Relaxed structures: I41/a SrMoO4(001) on P-3m1 SrMg2As2(0001)

3 cells of SrMoO4(001) on 5 of SrMg2As2(0001), with [110] along [1-100]; the film is strained by +0.0% and −3.8% in the plane and +2.0% along its normal. The learned potential PET-MAD placed the film on the substrate, for up to three pairs of terminations. DFT then relaxed up to 6 Å on each side of the interface, with the rest of the substrate held and the rest of the film rigid, and the same atoms of each slab alone.

The strained slab of I41/a SrMoO4(001) alone (21 Mo, 84 O and 21 Sr atoms), relaxed in r2SCAN+rVV10:
126
Lattice="0 7.6245 0 -11.0049 -3.8122 0 0 0 33.6" pbc="T T F"
O -8.182 -1.607 6.782
O -3.957 -0.619 6.783
O -4.51 2.208 6.783
O -7.628 3.192 6.783
O -0.291 3.192 6.784
O -0.844 6.018 6.784
Sr -7.901 0.793 7.713
Sr -0.565 0.793 7.713
Sr -4.232 4.606 7.713
Mo -4.233 0.794 7.782
Mo -7.903 4.605 7.782
Mo -0.566 4.605 7.783
O -5.712 0.457 8.73
O -10.09 1.131 8.729
O -2.753 1.132 8.729
O -9.381 4.268 8.731
O -2.044 4.269 8.732
O -6.422 4.944 8.727
O -8.316 -0.768 9.721
O -7.486 2.355 9.72
O -0.15 2.355 9.721
O -4.648 3.045 9.721
O -3.818 6.168 9.721
O -0.98 6.856 9.721
Mo -9.735 -1.113 10.723
Sr -6.067 -1.114 10.735
Sr -9.735 2.698 10.736
Mo -6.067 2.699 10.723
Sr -2.399 2.699 10.736
Mo -2.399 6.511 10.724
O -9.384 -2.547 11.704
O -10.088 0.319 11.705
O -2.751 0.32 11.706
O -5.715 1.265 11.704
O -6.419 4.132 11.705
O -2.048 5.078 11.705
O -4.59 -1.574 12.761
O -7.546 -0.653 12.759
O -8.258 2.238 12.761
O -0.921 2.238 12.761
O -3.878 3.159 12.759
O -0.209 6.971 12.759
Mo -7.903 0.791 13.73
Mo -0.567 0.791 13.73
Mo -4.235 4.604 13.73
Sr -4.235 0.792 13.752
Sr -7.903 4.604 13.752
Sr -0.567 4.604 13.752
O -10.183 -2.632 14.75
O -9.292 0.401 14.75
O -1.955 0.401 14.75
O -6.515 1.18 14.75
O -5.624 4.213 14.75
O -2.846 4.992 14.75
O -7.457 -1.503 15.793
O -4.68 -0.725 15.793
O -3.788 2.31 15.793
O -8.348 3.087 15.793
O -1.011 3.087 15.793
O -0.12 6.122 15.793
Sr -9.736 -1.115 16.791
Mo -6.068 -1.113 16.813
Mo -9.736 2.699 16.813
Sr -6.068 2.698 16.791
Mo -2.4 2.699 16.813
Sr -2.399 6.51 16.791
O -10.09 -3.481 17.786
O -6.422 0.332 17.786
O -9.382 1.253 17.782
O -2.045 1.253 17.782
O -2.754 4.144 17.786
O -5.713 5.065 17.782
O -8.258 -1.574 18.826
O -3.878 -0.653 18.824
O -4.59 2.238 18.826
O -7.546 3.159 18.824
O -0.209 3.159 18.824
O -0.921 6.05 18.826
Sr -7.903 0.792 19.817
Mo -4.235 0.791 19.795
Sr -0.567 0.792 19.817
Mo -7.903 4.604 19.795
Sr -4.235 4.604 19.817
Mo -0.567 4.604 19.795
O -5.624 0.401 20.815
O -10.183 1.18 20.815
O -2.846 1.18 20.815
O -9.292 4.213 20.815
O -1.955 4.213 20.815
O -6.515 4.992 20.815
O -8.342 -0.74 21.861
O -7.465 2.324 21.859
O -0.129 2.324 21.859
O -4.674 3.073 21.861
O -3.797 6.136 21.859
O -1.006 6.885 21.861
Mo -9.739 -1.113 22.873
Sr -6.071 -1.114 22.864
Sr -9.739 2.698 22.864
Mo -6.07 2.7 22.873
Sr -2.402 2.698 22.864
Mo -2.402 6.512 22.873
O -9.391 -2.574 23.821
O -10.094 0.347 23.822
O -2.758 0.347 23.822
O -5.722 1.238 23.821
O -6.426 4.16 23.822
O -2.054 5.05 23.821
O -4.56 -1.521 24.903
O -7.589 -0.709 24.9
O -8.229 2.292 24.903
O -0.892 2.292 24.903
O -3.921 3.103 24.9
O -0.252 6.915 24.9
Mo -7.91 0.79 25.83
Sr -4.242 0.791 25.825
Mo -0.573 0.79 25.83
Sr -7.911 4.603 25.825
Mo -4.241 4.603 25.83
Sr -0.574 4.603 25.825
O -10.171 -2.753 26.836
O -9.318 0.522 26.835
O -1.981 0.522 26.835
O -6.503 1.06 26.836
O -5.649 4.334 26.835
O -2.835 4.872 26.836
